Relaxed structures: Fm-3m LaH2(111) on Fm-3m Cu(111)

7 cells of LaH2(111) on 16 of Cu(111), with [3-1-2] along [10-1]; the film is strained by −4.5% and −4.5% in the plane and +2.1% along its normal. The learned potential PET-MAD placed the film on the substrate, for up to three pairs of terminations. DFT then relaxed up to 6 Å on each side of the interface, with the rest of the substrate held and the rest of the film rigid, and the same atoms of each slab alone.

The interface (96 Cu, 56 H and 28 La atoms), relaxed in r2SCAN+rVV10:
180
Lattice="10.0957 0 0 -5.0479 8.7432 0 0 0 38.4" pbc="T T F"
Cu 1.262 0.724 7.33
Cu 3.787 0.724 7.33
Cu 6.31 0.724 7.33
Cu 8.834 0.724 7.33
Cu 0.001 2.909 7.33
Cu 2.524 2.909 7.33
Cu 5.048 2.909 7.33
Cu 7.572 2.909 7.33
Cu -1.261 5.095 7.33
Cu 1.262 5.095 7.33
Cu 3.786 5.095 7.33
Cu 6.31 5.095 7.33
Cu -2.523 7.281 7.33
Cu 0.001 7.281 7.33
Cu 2.525 7.281 7.33
Cu 5.048 7.281 7.33
Cu 0 1.452 9.358
Cu 2.524 1.452 9.358
Cu 5.048 1.452 9.358
Cu 7.572 1.452 9.358
Cu -1.262 3.638 9.358
Cu 1.262 3.638 9.358
Cu 3.786 3.638 9.358
Cu 6.31 3.638 9.358
Cu -2.524 5.824 9.358
Cu 0 5.824 9.358
Cu 2.524 5.824 9.358
Cu 5.048 5.824 9.358
Cu -3.786 8.009 9.358
Cu -1.262 8.009 9.358
Cu 1.262 8.009 9.358
Cu 3.786 8.009 9.358
Cu 0.005 0.002 11.39
Cu 2.529 0.002 11.39
Cu 5.053 0.002 11.39
Cu 7.577 0.002 11.39
Cu -1.257 2.188 11.39
Cu 1.267 2.188 11.39
Cu 3.791 2.188 11.39
Cu 6.315 2.188 11.39
Cu -2.519 4.374 11.39
Cu 0.005 4.374 11.39
Cu 2.529 4.374 11.39
Cu 5.053 4.374 11.39
Cu -3.781 6.559 11.39
Cu -1.257 6.559 11.39
Cu 1.267 6.559 11.39
Cu 3.791 6.559 11.39
Cu 1.27 0.727 13.449
Cu 3.791 0.726 13.434
Cu 6.324 0.733 13.431
Cu 8.834 0.731 13.437
Cu 0.017 2.913 13.436
Cu 2.534 2.919 13.434
Cu 5.047 2.931 13.438
Cu 7.573 2.899 13.441
Cu -1.262 5.108 13.432
Cu 1.268 5.101 13.446
Cu 3.794 5.094 13.431
Cu 6.333 5.101 13.435
Cu -2.514 7.28 13.435
Cu 0.009 7.289 13.444
Cu 2.532 7.283 13.445
Cu 5.054 7.295 13.435
Cu 5.071 1.483 15.431
Cu -1.268 3.633 15.433
Cu 5.089 5.806 15.432
Cu 0.01 1.448 15.494
Cu 7.581 1.431 15.534
Cu 2.547 1.47 15.492
Cu 1.305 3.625 15.489
Cu 6.33 3.64 15.517
Cu 3.794 3.659 15.534
Cu -2.481 5.83 15.528
Cu 0.004 5.842 15.493
Cu 2.537 5.804 15.491
Cu -3.755 8.002 15.494
Cu -1.266 8.002 15.492
Cu 1.304 8.015 15.486
Cu 3.81 8.038 15.496
Cu 5.065 0.041 17.392
Cu 0.006 4.327 17.398
Cu 3.867 6.533 17.398
Cu -1.274 2.226 17.526
Cu 3.885 2.184 17.532
Cu 6.32 6.491 17.532
Cu 1.297 6.551 17.513
Cu 2.56 0.059 17.571
Cu 1.235 2.153 17.571
Cu 6.352 2.152 17.601
Cu -2.465 4.386 17.593
Cu 5.054 4.369 17.592
Cu -4.956 8.693 17.574
Cu 2.505 4.351 17.694
Cu -1.214 6.597 17.686
Cu 2.593 8.694 17.688
H 2.12 4.434 19.435
H -0.974 6.905 19.422
H 2.71 8.347 19.428
La 9.258 1.211 20.221
La 2.768 2.341 20.224
La -0.132 4.869 20.168
La 3.468 6.186 20.169
La -3.107 7.399 20.224
La 0.53 8.648 20.166
La 6.337 3.654 20.261
H 3.453 0.184 21.103
H 7.096 1.494 21.068
H 0.688 2.887 21.099
H 4.082 4.079 21.071
H -2.268 5.389 21.07
H 1.289 6.569 21.068
H 4.777 7.883 21.101
H 4.907 1.958 21.224
H -1.572 3.257 21.206
H 5.585 5.738 21.235
H 1.289 0.734 21.306
H 9.203 1.162 22.638
H 2.734 2.425 22.641
H -0.139 4.921 22.596
H 3.427 6.168 22.598
H -3.034 7.394 22.643
H 0.566 8.632 22.595
H 6.334 3.657 22.654
La 3.452 0.318 23.539
La 7.048 1.558 23.547
La 0.573 2.834 23.541
La 4.159 4.091 23.548
La -2.304 5.332 23.545
La 1.285 6.575 23.534
La 4.88 7.828 23.539
H 1.283 0.745 24.408
H 4.888 1.994 24.408
H -1.602 3.243 24.408
H 2.004 4.492 24.408
H 5.609 5.741 24.408
H -0.881 6.99 24.408
H 2.725 8.239 24.408
H 3.447 0.328 25.934
H 7.053 1.577 25.934
H 0.563 2.826 25.934
H 4.168 4.075 25.934
H -2.322 5.324 25.934
H 1.284 6.573 25.934
H 4.889 7.822 25.934
La 1.284 0.747 26.844
La 4.89 1.996 26.844
La -1.6 3.245 26.844
La 2.006 4.494 26.844
La 5.611 5.743 26.844
La -0.879 6.992 26.844
La 2.727 8.241 26.844
H 9.214 1.161 27.784
H 2.724 2.41 27.784
H 6.329 3.659 27.784
H -0.161 4.909 27.784
H 3.445 6.158 27.784
H -3.045 7.407 27.784
H 0.56 8.656 27.784
H 1.283 0.74 29.27
H 4.889 1.989 29.27
H -1.601 3.238 29.27
H 2.004 4.487 29.27
H 5.61 5.736 29.27
H -0.88 6.985 29.27
H 2.725 8.234 29.27
La 9.216 1.161 30.116
La 2.726 2.41 30.116
La 6.331 3.659 30.116
La -0.159 4.908 30.116
La 3.447 6.157 30.116
La -3.043 7.406 30.116
La 0.562 8.655 30.116
H 3.446 0.326 31.121
H 7.051 1.575 31.121
H 0.561 2.824 31.121
H 4.167 4.073 31.121
H -2.323 5.322 31.121
H 1.282 6.571 31.121
H 4.888 7.82 31.121

The strained slab of Fm-3m LaH2(111) alone (56 H and 28 La atoms), relaxed in r2SCAN+rVV10:
84
Lattice="10.0957 0 0 -5.0479 8.7432 0 0 0 25.6" pbc="T T F"
H 1.279 0.75 6.851
H 4.884 1.999 6.851
H -1.606 3.248 6.851
H 2 4.497 6.851
H 5.605 5.746 6.851
H -0.885 6.995 6.851
H 2.721 8.244 6.851
La 9.212 1.167 7.872
La 2.722 2.416 7.872
La 6.328 3.665 7.872
La -0.163 4.914 7.872
La 3.443 6.163 7.872
La -3.047 7.412 7.872
La 0.559 8.661 7.872
H 3.443 0.333 8.706
H 7.049 1.582 8.706
H 0.559 2.831 8.706
H 4.164 4.08 8.706
H -2.326 5.329 8.706
H 1.28 6.578 8.706
H 4.885 7.827 8.706
H 9.214 1.167 10.199
H 2.724 2.416 10.199
H 6.33 3.665 10.199
H -0.161 4.914 10.199
H 3.445 6.163 10.199
H -3.045 7.412 10.199
H 0.561 8.662 10.199
La 3.447 0.336 11.132
La 7.052 1.585 11.132
La 0.562 2.834 11.132
La 4.168 4.083 11.132
La -2.322 5.332 11.132
La 1.283 6.581 11.132
La 4.889 7.83 11.132
H 1.281 0.751 12.034
H 4.887 2 12.034
H -1.603 3.249 12.034
H 2.002 4.498 12.034
H 5.608 5.747 12.034
H -0.882 6.996 12.034
H 2.723 8.245 12.034
H 3.446 0.334 13.56
H 7.051 1.583 13.56
H 0.561 2.832 13.56
H 4.167 4.081 13.56
H -2.323 5.33 13.56
H 1.282 6.579 13.56
H 4.888 7.828 13.56
La 1.283 0.753 14.471
La 4.889 2.002 14.471
La -1.601 3.251 14.471
La 2.004 4.5 14.471
La 5.61 5.749 14.471
La -0.88 6.998 14.471
La 2.725 8.247 14.471
H 9.212 1.167 15.411
H 2.722 2.417 15.411
H 6.328 3.666 15.411
H -0.162 4.915 15.411
H 3.443 6.164 15.411
H -3.047 7.413 15.411
H 0.559 8.662 15.411
H 1.282 0.746 16.897
H 4.887 1.995 16.897
H -1.603 3.244 16.897
H 2.003 4.493 16.897
H 5.608 5.742 16.897
H -0.882 6.991 16.897
H 2.724 8.24 16.897
La 9.214 1.167 17.743
La 2.724 2.416 17.743
La 6.33 3.665 17.743
La -0.16 4.914 17.743
La 3.445 6.163 17.743
La -3.045 7.412 17.743
La 0.561 8.661 17.743
H 3.444 0.332 18.748
H 7.05 1.581 18.748
H 0.56 2.83 18.748
H 4.165 4.079 18.748
H -2.325 5.328 18.748
H 1.281 6.577 18.748
H 4.886 7.826 18.748
